Relaxed structures: P-3m1 Sm2O2S(0001) on P63/mmc MoSe2(0001)

3 cells of Sm2O2S(0001) on 4 of MoSe2(0001), with [01-10] along [11-20]; the film is strained by −1.8% and −1.8% in the plane and +1.4% along its normal. The learned potential PET-MAD placed the film on the substrate, for up to three pairs of terminations. DFT then relaxed up to 6 Å on each side of the interface, with the rest of the substrate held and the rest of the film rigid, and the same atoms of each slab alone.

The interface (16 Mo, 18 O, 9 S, 32 Se and 18 Sm atoms), relaxed in r2SCAN+rVV10:
93
Lattice="6.6199 0 0 -3.31 5.733 0 0 0 57.6" pbc="T T F"
Se 1.66 0.955 6.674
Se 4.97 0.955 6.674
Se 0.005 3.822 6.674
Se 3.315 3.822 6.674
Mo 0.003 1.91 8.328
Mo 3.313 1.91 8.328
Mo -1.652 4.777 8.328
Mo 1.658 4.777 8.328
Se 1.657 0.954 9.977
Se 4.967 0.954 9.977
Se 0.002 3.821 9.977
Se 3.312 3.821 9.977
Se 0 1.911 13.262
Se 3.31 1.911 13.262
Se -1.655 4.777 13.262
Se 1.655 4.777 13.262
Mo 1.655 0.956 14.921
Mo 4.965 0.956 14.921
Mo 0 3.822 14.921
Mo 3.31 3.822 14.921
Se 0 1.911 16.581
Se 3.31 1.911 16.581
Se -1.655 4.777 16.581
Se 1.655 4.777 16.581
Se 1.655 0.956 19.825
Se 4.965 0.956 19.825
Se 0 3.822 19.825
Se 3.31 3.822 19.825
Mo 0 1.911 21.484
Mo 3.31 1.911 21.484
Mo -1.655 4.777 21.484
Mo 1.655 4.777 21.484
Se 1.655 0.956 23.144
Se 4.965 0.956 23.144
Se 0 3.822 23.144
Se 3.31 3.822 23.144
Se 3.311 1.888 26.348
Se -1.67 4.763 26.349
Se 1.646 4.756 26.349
Se -0.004 1.899 26.351
Mo 1.65 0.942 28.005
Mo 4.969 0.932 28.005
Mo -0.015 3.81 28.006
Mo 3.298 3.799 28.003
Se -0.001 1.906 29.667
Se 3.321 1.879 29.653
Se -1.678 4.767 29.656
Se 1.64 4.752 29.666
O 5.833 0.398 32.599
O 2.518 2.328 32.614
O -0.772 4.228 32.612
Sm 3.633 0.405 33.221
Sm 0.318 2.317 33.202
Sm 3.628 4.233 33.222
S 1.422 0.406 35.122
S 4.733 2.316 35.122
S 1.423 4.229 35.125
Sm 5.835 0.405 37.036
Sm 2.525 2.317 37.035
Sm -0.784 4.228 37.036
O 3.629 0.405 37.646
O 0.319 2.316 37.646
O 3.629 4.227 37.646
O 5.834 0.406 39.407
O 2.524 2.317 39.407
O -0.785 4.228 39.407
Sm 3.628 0.406 40.026
Sm 0.318 2.317 40.026
Sm 3.628 4.228 40.026
S 1.422 0.405 41.933
S 4.732 2.316 41.933
S 1.422 4.227 41.933
Sm 5.835 0.405 43.842
Sm 2.525 2.316 43.842
Sm -0.785 4.227 43.842
O 3.629 0.405 44.46
O 0.319 2.316 44.46
O 3.629 4.227 44.46
O 5.834 0.406 46.221
O 2.524 2.317 46.221
O -0.785 4.228 46.221
Sm 3.626 0.404 46.769
Sm 0.316 2.315 46.769
Sm 3.626 4.226 46.769
S 1.419 0.404 48.636
S 4.729 2.315 48.636
S 1.419 4.226 48.636
Sm 5.833 0.402 50.503
Sm 2.523 2.313 50.503
Sm -0.787 4.224 50.503
O 3.628 0.403 51.084
O 0.318 2.314 51.084
O 3.628 4.225 51.084

The strained slab of P-3m1 Sm2O2S(0001) alone (18 O, 9 S and 18 Sm atoms), relaxed in r2SCAN+rVV10:
45
Lattice="6.6199 0 0 -3.31 5.733 0 0 0 32" pbc="T T F"
O 5.831 0.394 6.656
O 2.521 2.305 6.656
O -0.788 4.216 6.656
Sm 3.625 0.394 7.278
Sm 0.315 2.305 7.278
Sm 3.625 4.216 7.278
S 1.418 0.394 9.19
S 4.728 2.305 9.189
S 1.418 4.216 9.189
Sm 5.831 0.394 11.099
Sm 2.522 2.305 11.099
Sm -0.788 4.216 11.099
O 3.625 0.394 11.713
O 0.315 2.305 11.713
O 3.625 4.216 11.713
O 5.83 0.394 13.474
O 2.521 2.305 13.474
O -0.789 4.216 13.474
Sm 3.625 0.394 14.092
Sm 0.315 2.305 14.092
Sm 3.625 4.216 14.092
S 1.418 0.394 16
S 4.728 2.305 16
S 1.418 4.216 16
Sm 5.831 0.393 17.908
Sm 2.521 2.304 17.908
Sm -0.789 4.215 17.908
O 3.625 0.394 18.526
O 0.315 2.305 18.526
O 3.625 4.216 18.526
O 5.83 0.394 20.287
O 2.521 2.305 20.287
O -0.789 4.216 20.287
Sm 3.622 0.393 20.835
Sm 0.312 2.304 20.835
Sm 3.622 4.215 20.835
S 1.415 0.393 22.702
S 4.725 2.304 22.702
S 1.415 4.215 22.702
Sm 5.829 0.391 24.569
Sm 2.519 2.302 24.569
Sm -0.791 4.213 24.569
O 3.624 0.392 25.151
O 0.314 2.303 25.151
O 3.624 4.214 25.151
